Relaxed structures: Sc3As2Se

A uniaxial stress strained Sc3As2Se along [0001]. Positive strain is tensile. Indices refer to the conventional cell of the ordered crystal (P63/mmc). The atoms and the rest of the lattice relaxed, so that the only stress is the imposed one.

Sc3As2Se (P63/mmc), -3% uniaxial strain along [0001], relaxed in r2SCAN (VASP):
{"group": "P6_3/mmc", "cell": {"a": 3.9, "c": 18.573}, "sites": [["As", "4f", "1/3", "2/3", 0.5826], ["Sc", "2a", 0, 0, 0], ["Sc", "4f", "1/3", "2/3", 0.1583], ["Se", "2b", 0, 0, 0.25]]}

Sc3As2Se (P63/mmc), -3% uniaxial strain along [0001], relaxed in PBEsol (VASP):
{"group": "P6_3/mmc", "cell": {"a": 3.858, "c": 18.353}, "sites": [["As", "4f", "1/3", "2/3", 0.5823], ["Sc", "2a", 0, 0, 0], ["Sc", "4f", "1/3", "2/3", 0.1587], ["Se", "2b", 0, 0, 0.25]]}

Sc3As2Se (P63/mmc), -1.5% uniaxial strain along [0001], relaxed in r2SCAN (VASP):
{"group": "P6_3/mmc", "cell": {"a": 3.884, "c": 18.861}, "sites": [["As", "4f", "1/3", "2/3", 0.5826], ["Sc", "2a", 0, 0, 0], ["Sc", "4f", "1/3", "2/3", 0.1584], ["Se", "2b", 0, 0, 0.25]]}

Sc3As2Se (P63/mmc), -1.5% uniaxial strain along [0001], relaxed in PBEsol (VASP):
{"group": "P6_3/mmc", "cell": {"a": 3.841, "c": 18.637}, "sites": [["As", "4f", "1/3", "2/3", 0.5823], ["Sc", "2a", 0, 0, 0], ["Sc", "4f", "1/3", "2/3", 0.1588], ["Se", "2b", 0, 0, 0.25]]}

Sc3As2Se (P63/mmc), +1.5% uniaxial strain along [0001], relaxed in r2SCAN (VASP):
{"group": "P6_3/mmc", "cell": {"a": 3.854, "c": 19.435}, "sites": [["As", "4f", "1/3", "2/3", 0.5826], ["Sc", "2a", 0, 0, 0], ["Sc", "4f", "1/3", "2/3", 0.1586], ["Se", "2b", 0, 0, 0.25]]}

Sc3As2Se (P63/mmc), +1.5% uniaxial strain along [0001], relaxed in PBEsol (VASP):
{"group": "P6_3/mmc", "cell": {"a": 3.808, "c": 19.204}, "sites": [["As", "4f", "1/3", "2/3", 0.5823], ["Sc", "2a", 0, 0, 0], ["Sc", "4f", "1/3", "2/3", 0.1591], ["Se", "2b", 0, 0, 0.25]]}

Sc3As2Se (P63/mmc), +3% uniaxial strain along [0001], relaxed in r2SCAN (VASP):
{"group": "P6_3/mmc", "cell": {"a": 3.839, "c": 19.722}, "sites": [["As", "4f", "1/3", "2/3", 0.5826], ["Sc", "2a", 0, 0, 0], ["Sc", "4f", "1/3", "2/3", 0.1586], ["Se", "2b", 0, 0, 0.25]]}

Sc3As2Se (P63/mmc), +3% uniaxial strain along [0001], relaxed in PBEsol (VASP):
{"group": "P6_3/mmc", "cell": {"a": 3.792, "c": 19.488}, "sites": [["As", "4f", "1/3", "2/3", 0.5824], ["Sc", "2a", 0, 0, 0], ["Sc", "4f", "1/3", "2/3", 0.1592], ["Se", "2b", 0, 0, 0.25]]}

Sc3As2Se (P63/mmc), +3% uniaxial strain along [0001], other dimensions held, relaxed in r2SCAN (VASP):
{"group": "P6_3/mmc", "cell": {"a": 3.869, "c": 19.722}, "sites": [["As", "4f", "1/3", "2/3", 0.5826], ["Sc", "2a", 0, 0, 0], ["Sc", "4f", "1/3", "2/3", 0.1584], ["Se", "2b", 0, 0, 0.25]]}

Sc3As2Se (P63/mmc), +3% uniaxial strain along [0001], other dimensions held, relaxed in PBEsol (VASP):
{"group": "P6_3/mmc", "cell": {"a": 3.824, "c": 19.488}, "sites": [["As", "4f", "1/3", "2/3", 0.5824], ["Sc", "2a", 0, 0, 0], ["Sc", "4f", "1/3", "2/3", 0.1589], ["Se", "2b", 0, 0, 0.25]]}
